Relaxed structures: Fm-3m Ag(110) on Cmce FeSi2(110)

8 cells of Ag(110) on 2 of FeSi2(110), with [3-3-2] along [1-1-2]; the film is strained by +4.3% and −1.9% in the plane and −0.3% along its normal. The learned potential PET-MAD placed the film on the substrate, for up to three pairs of terminations. DFT then relaxed up to 6 Å on each side of the interface, with the rest of the substrate held and the rest of the film rigid, and the same atoms of each slab alone.

The interface (Ag64Fe64Si128), relaxed in r2SCAN+rVV10:
256
Lattice="6.2298 7.7428 0 -6.2298 7.7428 0 0 0 48" pbc="T T F"
Si -1.435 2.154 6.762
Si 1.731 3.487 6.799
Si -1.435 9.897 6.762
Si 1.731 11.23 6.799
Si -4.223 7.396 6.96
Si 2.007 7.396 6.96
Si -1.052 5.646 7.088
Si -1.052 13.388 7.088
Fe 0.629 1.52 7.356
Fe 0.629 9.262 7.356
Fe -1.962 7.782 7.48
Fe 4.267 7.782 7.48
Fe -2.488 3.915 7.827
Fe -2.488 11.658 7.827
Fe 1.194 5.393 7.947
Fe 1.194 13.135 7.947
Si -3.396 9.511 8.081
Si 2.834 9.511 8.081
Si -0.211 3.582 8.261
Si -0.211 11.325 8.261
Si 0.032 7.351 8.498
Si 0.032 15.094 8.498
Si -2.948 6.026 8.617
Si 3.282 6.026 8.617
Si 0.871 1.771 9.628
Si 0.871 9.514 9.628
Si -2.097 8.123 9.729
Si 4.133 8.123 9.729
Si -1.893 4.256 10.005
Si -1.893 11.999 10.005
Si 1.305 5.977 10.149
Si 1.305 13.72 10.149
Fe -3.259 10.154 10.326
Fe 2.971 10.154 10.326
Fe 0.382 3.868 10.472
Fe 0.382 11.611 10.472
Fe -0.121 7.742 10.846
Fe 6.109 7.742 10.846
Fe -2.716 6.281 10.99
Fe 3.514 6.281 10.99
Si -1.033 2.113 11.116
Si -1.033 9.856 11.116
Si -4.082 8.116 11.267
Si 2.148 8.116 11.267
Si 2.365 4.253 11.563
Si -0.609 5.629 11.645
Si 2.365 11.996 11.563
Si -0.609 13.372 11.645
Si -2.984 9.857 12.639
Si 3.246 9.857 12.639
Si 0.268 3.487 12.736
Si 0.268 11.229 12.736
Si -5.738 7.358 13.021
Si 0.492 7.358 13.021
Si -2.561 5.629 13.178
Si 3.669 5.629 13.178
Fe -0.879 1.452 13.31
Fe -0.879 9.195 13.31
Fe -3.467 7.743 13.453
Fe 2.763 7.743 13.453
Fe 2.25 3.871 13.856
Fe 2.25 11.614 13.856
Fe -0.338 5.323 14
Fe -0.338 13.066 14
Si 1.344 1.758 14.132
Si 1.344 9.5 14.132
Si -1.709 3.487 14.289
Si -1.709 11.229 14.289
Si -1.486 7.358 14.573
Si 4.744 7.358 14.573
Si -4.463 5.985 14.671
Si 1.767 5.985 14.671
Si -0.608 1.758 15.665
Si -0.608 9.5 15.665
Si -3.585 8.128 15.762
Si 2.644 8.128 15.762
Si -3.362 4.256 16.047
Si 2.868 4.256 16.047
Si -0.185 5.985 16.203
Si -0.185 13.728 16.203
Fe 1.497 2.42 16.336
Fe 1.497 10.162 16.336
Fe -1.091 3.871 16.479
Fe -1.091 11.614 16.479
Fe -1.604 7.743 16.882
Fe 4.626 7.743 16.882
Fe -4.191 6.291 17.026
Fe 2.038 6.291 17.026
Si -2.51 9.857 17.158
Si 3.72 9.857 17.158
Si -5.563 8.128 17.315
Si 0.667 8.128 17.315
Si 0.89 4.256 17.599
Si 0.89 11.999 17.599
Si -2.087 5.629 17.697
Si 4.143 5.629 17.697
Si -4.462 9.857 18.691
Si 1.768 9.857 18.691
Si -1.209 3.487 18.788
Si -1.209 11.229 18.788
Si -0.986 7.358 19.073
Si 5.244 7.358 19.073
Si -4.039 5.629 19.23
Si 2.191 5.629 19.23
Fe -2.357 9.195 19.362
Fe 3.873 9.195 19.362
Fe -4.944 7.743 19.505
Fe 1.285 7.743 19.505
Fe 0.772 3.871 19.908
Fe 0.772 11.614 19.908
Fe -1.815 5.323 20.052
Fe -1.816 13.066 20.052
Si -0.134 1.758 20.184
Si -0.134 9.5 20.184
Si -3.187 11.229 20.341
Si 3.043 11.229 20.341
Si -2.963 7.358 20.625
Si 3.267 7.358 20.625
Si 0.289 5.985 20.723
Si 0.289 13.728 20.723
Si -2.086 9.5 21.717
Si 4.144 9.5 21.717
Si -5.063 8.128 21.814
Si 1.167 8.128 21.814
Si 1.39 4.256 22.099
Si 1.39 11.999 22.099
Si -1.663 5.985 22.255
Si 4.567 5.985 22.255
Fe 0.019 2.42 22.388
Fe 0.019 10.162 22.388
Fe -2.568 3.871 22.531
Fe -2.568 11.614 22.531
Fe -3.082 7.743 22.934
Fe 3.148 7.743 22.934
Fe 0.561 6.291 23.078
Fe 0.56 14.034 23.078
Si -3.987 9.857 23.21
Si 2.242 9.857 23.21
Si -0.811 8.128 23.367
Si 5.419 8.128 23.367
Si -0.587 4.256 23.651
Si -3.565 5.629 23.749
Si 2.665 5.629 23.749
Si -0.587 11.999 23.651
Si 0.289 2.117 24.743
Si 0.284 9.855 24.737
Si -2.678 3.491 24.837
Si -2.693 11.229 24.837
Si -2.463 7.362 25.123
Si 3.766 7.362 25.127
Si 0.719 5.623 25.28
Si 0.714 13.376 25.283
Fe -3.838 9.198 25.416
Fe 2.394 9.195 25.414
Fe -0.19 7.742 25.553
Fe 6.034 7.744 25.569
Fe -0.711 11.618 25.944
Fe -0.696 3.873 25.968
Fe -3.285 5.332 26.108
Fe 2.938 5.322 26.109
Si -1.623 9.494 26.238
Si 4.616 9.5 26.243
Si 1.576 3.478 26.418
Si 1.574 11.23 26.372
Si -4.443 7.366 26.682
Si 1.785 7.355 26.678
Si -1.173 5.987 26.77
Si -1.195 13.732 26.779
Si -3.578 9.475 27.789
Si 2.636 9.489 27.765
Si -0.308 0.392 27.895
Si -0.33 8.124 27.867
Si -0.112 11.891 28.101
Si -0.058 4.225 28.162
Si -3.097 6.04 28.318
Si 3.081 5.986 28.324
Fe -1.475 2.41 28.427
Fe -1.479 10.104 28.425
Fe 2.184 11.598 28.546
Fe 2.202 3.839 28.619
Fe -4.566 7.73 28.981
Fe 1.666 7.712 28.966
Fe -0.896 6.296 29.083
Fe -0.945 14.02 29.094
Si 0.699 2.122 29.293
Si 0.723 9.825 29.257
Si 3.945 8.199 29.36
Si -2.308 8.141 29.509
Si 1.135 13.319 29.455
Si -2.051 4.293 29.565
Si -1.982 12.019 29.613
Si 1.16 5.615 29.741
Ag -1.819 2.323 31.217
Ag -0.161 8.194 31.15
Ag -4.182 9.19 31.338
Ag 0.873 11.284 31.282
Ag 2.582 4.238 31.441
Ag 3.535 7.068 31.438
Ag -0.934 5.302 31.543
Ag -4.914 6.514 31.612
Ag -1.72 10.168 32.634
Ag -1.041 12.964 32.633
Ag -2.467 7.336 32.714
Ag 2.077 9.146 32.697
Ag -3.261 4.423 32.813
Ag 1.269 6.292 32.834
Ag 5.841 8.222 32.819
Ag 0.423 3.254 32.87
Ag 0.571 11.127 34.129
Ag -1.904 2.381 34.181
Ag 2.861 4.293 34.191
Ag 3.627 7.183 34.229
Ag -0.229 8.257 34.16
Ag -4.114 9.154 34.164
Ag -1.009 5.325 34.287
Ag -4.918 6.273 34.277
Ag -0.255 0.471 35.646
Ag -2.573 7.253 35.635
Ag 2.065 9.161 35.631
Ag -1.791 10.145 35.604
Ag -1.022 13.015 35.611
Ag 0.526 3.341 35.67
Ag -3.365 4.321 35.67
Ag 1.321 6.267 35.664
Ag -1.804 2.391 37.069
Ag 2.868 4.327 37.069
Ag -1.025 5.294 37.069
Ag -4.919 6.262 37.069
Ag 3.647 7.23 37.069
Ag -0.247 8.198 37.069
Ag -4.14 9.166 37.069
Ag 0.532 11.101 37.069
Ag -0.245 0.456 38.486
Ag 0.534 3.359 38.486
Ag -3.36 4.327 38.486
Ag 1.312 6.263 38.486
Ag -2.581 7.231 38.486
Ag 2.091 9.166 38.486
Ag -1.802 10.134 38.486
Ag -1.024 13.038 38.486
Ag -1.802 2.39 39.98
Ag 2.871 4.326 39.98
Ag -1.023 5.294 39.98
Ag -4.917 6.261 39.98
Ag 3.649 7.229 39.98
Ag -0.244 8.197 39.98
Ag -4.138 9.165 39.98
Ag 0.534 11.101 39.98
Ag -0.242 0.455 41.292
Ag 0.537 3.359 41.292
Ag -3.357 4.327 41.292
Ag 1.316 6.262 41.292
Ag -2.578 7.23 41.292
Ag 2.094 9.166 41.292
Ag -1.799 10.134 41.292
Ag -1.02 13.037 41.292

The strained slab of Fm-3m Ag(110) alone (Ag64), relaxed in r2SCAN+rVV10:
64
Lattice="6.2298 7.7428 0 -6.2298 7.7428 0 0 0 23.04" pbc="T T F"
Ag -1.786 2.371 6.574
Ag 2.885 4.309 6.574
Ag -1.002 5.276 6.576
Ag -4.905 6.238 6.574
Ag 3.661 7.214 6.574
Ag -0.224 8.181 6.576
Ag -4.12 9.143 6.572
Ag 0.554 11.079 6.576
Ag -0.226 0.435 7.881
Ag 0.555 3.338 7.884
Ag -3.338 4.309 7.885
Ag 1.331 6.243 7.889
Ag -2.563 7.208 7.882
Ag 2.113 9.15 7.893
Ag -1.785 10.116 7.885
Ag -1.006 13.018 7.881
Ag -1.779 2.373 9.385
Ag 2.888 4.306 9.385
Ag -1.004 5.273 9.385
Ag -4.9 6.244 9.382
Ag 3.67 7.21 9.385
Ag -0.229 8.177 9.385
Ag -4.12 9.145 9.384
Ag 0.553 11.083 9.386
Ag -0.225 0.432 10.797
Ag 0.554 3.337 10.797
Ag -3.341 4.304 10.796
Ag 1.332 6.24 10.796
Ag -2.564 7.204 10.796
Ag 2.111 9.143 10.798
Ag -1.784 10.111 10.797
Ag -1.005 13.015 10.796
Ag -1.784 2.366 12.244
Ag 2.888 4.301 12.244
Ag -1.005 5.269 12.244
Ag -4.899 6.237 12.244
Ag 3.667 7.205 12.244
Ag -0.226 8.173 12.244
Ag -4.12 9.141 12.244
Ag 0.552 11.076 12.244
Ag -0.225 0.43 13.662
Ag 0.554 3.334 13.662
Ag -3.34 4.302 13.662
Ag 1.333 6.238 13.662
Ag -2.561 7.205 13.662
Ag 2.111 9.141 13.662
Ag -1.782 10.109 13.662
Ag -1.004 13.013 13.662
Ag -1.782 2.365 15.156
Ag 2.891 4.301 15.156
Ag -1.003 5.269 15.156
Ag -4.896 6.236 15.156
Ag 3.67 7.204 15.156
Ag -0.224 8.172 15.156
Ag -4.118 9.14 15.156
Ag 0.555 11.076 15.156
Ag -0.222 0.43 16.468
Ag 0.557 3.334 16.468
Ag -3.336 4.302 16.468
Ag 1.336 6.237 16.468
Ag -2.558 7.205 16.468
Ag 2.115 9.141 16.468
Ag -1.779 10.109 16.468
Ag -1 13.012 16.468
